Relaxed crystal structures

ScRh2Be (Fm-3m), relaxed in r2SCAN:
{"group": "Fm-3m", "cell": {"a": 6.023}, "sites": [["Sc", "4a", 0, 0, 0], ["Be", "4b", 0.5, 0.5, 0.5], ["Rh", "8c", 0.25, 0.25, 0.25]]}

ScRh4Al3 (Im-3m), relaxed in r2SCAN:
{"group": "Im-3m", "cell": {"a": 6.071}, "sites": [["Sc", "2a", 0, 0, 0], ["Al", "6b", 0, 0.5, 0.5], ["Rh", "8c", 0.25, 0.25, 0.25]]}

Sc5RhGe3 (P63/mcm), relaxed in PBE:
{"group": "P6_3/mcm", "cell": {"a": 8.252, "c": 5.961}, "sites": [["Sc", "4d", "1/3", "2/3", 0], ["Sc", "6g", 0.2585, 0, 0.25], ["Ge", "6g", 0.6019, 0, 0.25], ["Rh", "2b", 0, 0, 0]]}

Ca2ScRh3 (R-3m), relaxed in PBE:
{"group": "R-3m", "cell": {"a": 5.749, "c": 12.279}, "sites": [["Ca", "6c", 0, 0, 0.3748], ["Sc", "3a", 0, 0, 0], ["Rh", "9d", 0.5, 0, 0.5]]}

La2ScRh3 (R-3m), relaxed in PBE:
{"group": "R-3m", "cell": {"a": 5.98, "c": 12.076}, "sites": [["La", "6c", 0, 0, 0.3678], ["Sc", "3a", 0, 0, 0], ["Rh", "9d", 0.5, 0, 0.5]]}

ScRh4Zn3 (Im-3m), relaxed in r2SCAN:
{"group": "Im-3m", "cell": {"a": 6.068}, "sites": [["Sc", "2a", 0, 0, 0], ["Zn", "6b", 0, 0.5, 0.5], ["Rh", "8c", 0.25, 0.25, 0.25]]}

Sc2Rh7Zn7 (R-3m), relaxed in r2SCAN:
{"group": "R-3m", "cell": {"a": 8.574, "c": 10.609}, "sites": [["Zn", "3a", 0, 0, 0], ["Rh", "3b", 0, 0, 0.5], ["Rh", "9e", 0.5, 0, 0], ["Rh", "9d", 0.5, 0, 0.5], ["Sc", "6c", 0, 0, 0.2589], ["Zn", "18h", 0.1684, 0.8316, 0.0851]]}

ScRh2Zn5 (R-3m), relaxed in r2SCAN:
{"group": "R-3m", "cell": {"a": 8.696, "c": 10.701}, "sites": [["Zn", "3a", 0, 0, 0], ["Rh", "3b", 0, 0, 0.5], ["Rh", "9e", 0.5, 0, 0], ["Zn", "9d", 0.5, 0, 0.5], ["Sc", "6c", 0, 0, 0.2666], ["Zn", "18h", 0.1671, 0.8329, 0.0874]]}

ScRh3Zn4 (Cmcm), relaxed in r2SCAN:
{"group": "Cmcm", "cell": {"a": 8.451, "b": 8.634, "c": 6.242}, "sites": [["Sc", "4c", 0, 0.2655, 0.25], ["Zn", "4a", 0, 0, 0], ["Rh", "4b", 0, 0.5, 0], ["Rh", "8d", 0.25, 0.25, 0], ["Zn", "4c", 0, 0.7432, 0.25], ["Zn", "8g", 0.2521, 0.0015, 0.25]]}

Sc2Rh9Zn9 (C2/m), relaxed in r2SCAN:
{"group": "C2/m", "cell": {"a": 14.186, "b": 4.283, "c": 10.535, "beta": 119.56}, "sites": [["Zn", "2a", 0, 0, 0], ["Rh", "2c", 0, 0, 0.5], ["Sc", "4i", 0.0006, 0, 0.2594], ["Rh", "4i", 0.2046, 0, 0.8025], ["Rh", "4i", 0.2021, 0, 0.2978], ["Rh", "4i", 0.3942, 0, 0.5895], ["Rh", "4i", 0.4012, 0, 0.0875], ["Zn", "4i", 0.2056, 0, 0.0515], ["Zn", "4i", 0.2013, 0, 0.5528], ["Zn", "4i", 0.3972, 0, 0.838], ["Zn", "4i", 0.4013, 0, 0.3446]]}
